Relaxed point defects in In7P6As (Cmc21)

Each is one defect in a periodic cell, named by the atoms that it adds and removes. Nearby atoms may have rearranged, and its site needn't be the most stable one. Unless it was free, the lattice is the bulk crystal's, which may come from another functional.

Zn in place of one In atom (As8In55P48Zn, charge -1), loosely relaxed in r2SCAN+rVV10:
112
Lattice="-8.3448 0 -6.855 8.3448 0 -6.855 6.2586 -25.3047 0" pbc="T T T"
As -2.089 -1.221 -11.334
P 6.249 -22.824 -11.17
P -0.001 -4.868 -11.155
As 2.092 -1.224 -11.166
P 4.171 -19.239 -11.149
P 2.087 -15.648 -11.147
P 6.261 -15.646 -11.147
P 0.001 -12.05 -11.146
P 4.172 -12.051 -11.147
P 2.086 -8.454 -11.144
P 4.175 -4.865 -11.146
In 4.17 -24.091 -10.385
In 8.338 -24.035 -10.359
In 2.089 -20.447 -10.283
In 6.253 -20.448 -10.282
In 0.002 -16.849 -10.284
In 4.175 -16.846 -10.285
In 2.087 -13.247 -10.285
In 6.26 -13.245 -10.284
In 0.001 -9.644 -10.283
In 4.171 -9.645 -10.284
In -2.085 -6.047 -10.292
In 2.084 -6.042 -10.281
In -0.05 -2.454 -10.296
In 4.18 -2.477 -10.218
As 4.172 -24.105 -7.762
As 12.516 -24.274 -7.679
As -0.005 -24.102 -7.737
As 8.35 -24.1 -7.738
P -2.096 -20.448 -7.722
P 2.085 -20.433 -7.72
P 6.256 -20.434 -7.72
P 10.438 -20.447 -7.721
P -0.004 -16.847 -7.718
P 4.172 -16.838 -7.72
P 8.347 -16.848 -7.718
P -2.084 -13.241 -7.719
P 2.084 -13.247 -7.719
P 6.259 -13.246 -7.718
P 10.431 -13.245 -7.719
P 4.17 -9.65 -7.718
P -4.18 -9.643 -7.718
P 0.003 -9.642 -7.718
P 8.343 -9.648 -7.718
P -2.087 -6.055 -7.723
P 6.258 -6.058 -7.719
P 2.096 -6.042 -7.717
P -4.185 -2.476 -7.747
P 0.011 -2.476 -7.746
P 4.29 -2.425 -7.686
In -2.14 -22.868 -6.871
In 10.485 -22.866 -6.87
In -0.01 -19.26 -6.857
In 8.35 -19.26 -6.856
In 4.17 -19.245 -6.856
In 12.516 -19.247 -6.86
In 2.082 -15.651 -6.857
In 6.262 -15.651 -6.858
In -2.085 -15.646 -6.858
In 10.43 -15.649 -6.858
In -4.174 -12.043 -6.858
In 0.002 -12.042 -6.857
In 4.171 -12.049 -6.857
In 8.345 -12.046 -6.857
In -2.088 -8.447 -6.858
In 2.091 -8.436 -6.855
In 6.256 -8.446 -6.855
In 10.423 -8.436 -6.855
In -4.174 -4.856 -6.855
In 0 -4.856 -6.855
In 4.184 -4.818 -6.866
In 8.331 -4.816 -6.867
In -6.309 -1.307 -6.935
In -2.086 -1.286 -6.916
In 2.137 -1.305 -6.937
Zn 6.256 -1.342 -6.944
In 2.089 -22.837 -6.844
In 6.256 -22.837 -6.844
P 2.097 -22.825 -4.296
P 6.245 -22.825 -4.297
P 10.437 -22.824 -4.314
P -0.005 -19.244 -4.292
P 4.171 -19.238 -4.293
P 8.346 -19.244 -4.292
P 2.086 -15.648 -4.292
P 6.262 -15.647 -4.292
P 0 -12.05 -4.291
P 4.172 -12.052 -4.291
P -2.086 -8.461 -4.294
P 2.086 -8.454 -4.29
P 6.258 -8.461 -4.291
P -0.002 -4.864 -4.291
P 4.172 -4.868 -4.299
As -2.089 -1.208 -4.314
As 2.075 -1.224 -4.312
In 8.348 -24.034 -3.503
In 4.171 -24.04 -3.422
In 2.084 -20.438 -3.427
In 6.257 -20.439 -3.427
In 0.001 -16.849 -3.429
In 4.174 -16.844 -3.43
In 2.086 -13.247 -3.43
In 6.26 -13.246 -3.43
In 0.001 -9.645 -3.428
In 4.171 -9.646 -3.428
In -2.085 -6.053 -3.424
In 2.09 -6.044 -3.426
In -0.014 -2.476 -3.362
In 4.215 -2.454 -3.442
P 4.173 -16.838 -0.865
P 2.075 -6.042 -0.863
P -0.122 -2.421 -0.83

Zn in place of one In atom (As8In55P48Zn, charge +1), relaxed in r2SCAN+rVV10:
112
Lattice="-8.3448 0 -6.855 8.3448 0 -6.855 6.2586 -25.3047 0" pbc="T T T"
P 6.268 -15.655 -11.157
P 2.081 -15.649 -11.158
P 4.173 -12.107 -11.191
P -0.002 -12.044 -11.165
P 2.102 -8.497 -11.162
P 6.256 -22.791 -11.145
P 4.173 -19.224 -11.145
As -2.071 -1.2 -11.139
As 2.098 -1.193 -11.114
P 0.07 -4.925 -11.029
In -2.128 -6.084 -10.366
In 4.181 -24.003 -10.335
In 8.342 -23.987 -10.335
In 2.092 -20.41 -10.273
In 6.258 -20.397 -10.271
In 0.004 -16.842 -10.286
In 4.173 -16.823 -10.286
In 2.079 -13.256 -10.303
In 6.267 -13.26 -10.302
In -0.008 -9.654 -10.302
In 4.17 -9.738 -10.31
In 2.248 -6.12 -10.284
In 0.008 -2.483 -10.253
In 4.18 -2.498 -10.234
P 4.162 -9.88 -7.762
P -4.175 -9.666 -7.751
P 3.003 -6.237 -7.817
P 5.29 -6.235 -7.815
P -2.052 -6.118 -7.787
As -0.013 -24.08 -7.719
As 4.187 -24.095 -7.72
As 8.342 -24.058 -7.722
As 12.522 -24.081 -7.721
P -2.097 -20.401 -7.716
P 2.091 -20.422 -7.716
P 6.255 -20.399 -7.715
P 10.443 -20.406 -7.716
P -0.014 -16.853 -7.727
P 4.168 -16.822 -7.725
P 8.359 -16.846 -7.728
P 2.051 -13.286 -7.741
P 6.281 -13.287 -7.74
P -2.061 -13.223 -7.733
P 10.395 -13.213 -7.73
P 0.038 -9.596 -7.741
P 8.284 -9.582 -7.741
P 0.05 -2.466 -7.702
P 4.175 -2.511 -7.692
P -4.164 -2.448 -7.702
In -4.149 -4.874 -6.969
In 2.061 -15.671 -6.86
In 6.278 -15.674 -6.859
In -2.075 -15.629 -6.861
In 10.418 -15.62 -6.861
In -4.175 -12.079 -6.894
In 0.022 -12.018 -6.869
In 8.305 -12.008 -6.872
In -2.09 -8.508 -6.855
In 2.214 -8.528 -6.905
In 6.103 -8.519 -6.901
In 10.424 -8.514 -6.855
In -2.071 -1.261 -6.87
In 6.212 -1.251 -6.895
In -6.251 -1.247 -6.872
In 2.151 -1.228 -6.9
In -2.096 -22.78 -6.83
In 2.092 -22.808 -6.838
In 6.256 -22.777 -6.83
In 10.44 -22.786 -6.83
In -0.003 -19.241 -6.848
In 4.168 -19.213 -6.849
In 8.353 -19.232 -6.849
In 12.514 -19.192 -6.849
In 4.164 -12.218 -6.84
In -0.294 -4.71 -6.663
In 8.709 -4.693 -6.658
Zn 4.166 -4.512 -6.575
P -4.176 -4.818 -4.434
P 2.09 -22.805 -4.297
P 6.255 -22.793 -4.289
P 10.432 -22.81 -4.286
P 0.006 -19.236 -4.291
P 4.171 -19.221 -4.29
P 8.348 -19.239 -4.291
P 6.267 -15.65 -4.299
P 2.083 -15.644 -4.301
P 4.173 -12.087 -4.291
P -0.001 -12.042 -4.307
P -2.109 -8.493 -4.304
P 2.096 -8.48 -4.338
P 6.245 -8.478 -4.337
P 4.169 -4.805 -4.293
As -2.079 -1.203 -4.259
As 2.093 -1.193 -4.286
P -0.067 -4.93 -4.165
In 4.174 -23.997 -3.478
In 8.334 -23.997 -3.479
In 4.171 -9.68 -3.46
In 2.128 -6.088 -3.502
In 2.092 -20.41 -3.418
In 6.255 -20.398 -3.417
In 0.006 -16.839 -3.431
In 4.173 -16.82 -3.429
In 2.072 -13.251 -3.433
In 6.274 -13.257 -3.434
In 0.002 -9.651 -3.449
In -2.26 -6.117 -3.421
In 0.02 -2.485 -3.404
In 4.181 -2.441 -3.367
P 4.17 -16.794 -0.87
P 2.095 -6.122 -0.924
P -0.021 -2.466 -0.851

Zn in place of one In atom (As8In55P48Zn, atomic moments summing to 0.6 μB), relaxed in r2SCAN+rVV10:
112
Lattice="-8.3448 0 -6.855 8.3448 0 -6.855 6.2586 -25.3047 0" pbc="T T T"
In 2.081 -8.444 -13.688
As -2.086 -1.212 -11.329
P 6.252 -22.812 -11.183
P 4.176 -19.227 -11.159
As 2.098 -1.216 -11.163
P 2.091 -15.637 -11.143
P 6.266 -15.636 -11.143
P 0.003 -12.042 -11.132
P 4.174 -12.046 -11.131
P 2.089 -8.451 -11.124
P -0.001 -4.87 -11.133
P 4.175 -4.86 -11.125
In 4.173 -24.066 -10.407
In 8.34 -24.019 -10.377
In 2.094 -20.426 -10.298
In 6.258 -20.426 -10.298
In 0.006 -16.834 -10.284
In 4.179 -16.831 -10.285
In 2.088 -13.239 -10.271
In 6.263 -13.238 -10.271
In 0.004 -9.643 -10.261
In 4.173 -9.645 -10.261
In -2.086 -6.053 -10.268
In 2.086 -6.048 -10.262
In -0.041 -2.456 -10.305
In 4.184 -2.473 -10.216
As 4.173 -24.113 -7.772
As 12.517 -24.279 -7.687
As -0.005 -24.105 -7.747
As 8.348 -24.105 -7.747
P -2.091 -20.445 -7.735
P 2.089 -20.43 -7.733
P 6.261 -20.429 -7.734
P 10.444 -20.443 -7.735
P 0 -16.842 -7.72
P 4.177 -16.832 -7.722
P 8.352 -16.844 -7.72
P -2.084 -13.237 -7.707
P 2.087 -13.244 -7.707
P 6.262 -13.242 -7.707
P 10.432 -13.241 -7.707
P -4.177 -9.643 -7.698
P 0.004 -9.642 -7.697
P 4.171 -9.65 -7.698
P 8.345 -9.645 -7.698
P -2.087 -6.058 -7.699
P 6.258 -6.062 -7.699
P 2.097 -6.045 -7.697
P -4.18 -2.482 -7.741
P 0.01 -2.483 -7.739
P 4.293 -2.428 -7.668
Zn 6.26 -1.338 -6.96
In -2.14 -22.855 -6.892
In 10.482 -22.856 -6.892
In 2.089 -22.826 -6.867
In 6.253 -22.825 -6.867
In -0.006 -19.25 -6.866
In 8.355 -19.252 -6.867
In 4.174 -19.235 -6.867
In 12.52 -19.235 -6.871
In -2.081 -15.641 -6.852
In 2.086 -15.648 -6.853
In 6.266 -15.647 -6.853
In 10.434 -15.645 -6.852
In -6.304 -1.305 -6.947
In -2.085 -1.287 -6.928
In 2.132 -1.303 -6.947
In 4.172 -12.052 -6.84
In -4.174 -12.046 -6.84
In 0.003 -12.044 -6.841
In 8.346 -12.047 -6.84
In -2.087 -8.457 -6.835
In 6.257 -8.456 -6.832
In 2.091 -8.445 -6.832
In -4.173 -4.864 -6.838
In 0.001 -4.866 -6.839
In 4.185 -4.829 -6.849
In 8.329 -4.831 -6.848
P 2.098 -22.815 -4.311
P 6.246 -22.814 -4.31
P 10.438 -22.813 -4.329
P 0.001 -19.232 -4.301
P 4.176 -19.225 -4.304
P 8.351 -19.232 -4.301
P 2.091 -15.637 -4.289
P 6.267 -15.636 -4.289
P 0.003 -12.044 -4.277
P 4.175 -12.045 -4.276
P -2.085 -8.459 -4.273
P 2.087 -8.452 -4.269
P 6.26 -8.458 -4.269
P -0.003 -4.862 -4.269
P 4.171 -4.87 -4.279
As -2.087 -1.198 -4.309
As 2.073 -1.217 -4.308
In 8.349 -24.019 -3.523
In 4.211 -2.456 -3.451
In 4.172 -24.022 -3.444
In 2.091 -20.419 -3.443
In 6.262 -20.419 -3.443
In 0.007 -16.834 -3.429
In 4.18 -16.828 -3.43
In 2.089 -13.239 -3.416
In 6.263 -13.237 -3.416
In 0.002 -9.644 -3.407
In 4.173 -9.645 -3.407
In -2.086 -6.058 -3.407
In 2.088 -6.049 -3.405
In -0.016 -2.474 -3.361
P 4.177 -16.831 -0.867
P 2.076 -6.044 -0.841
P -0.119 -2.429 -0.813
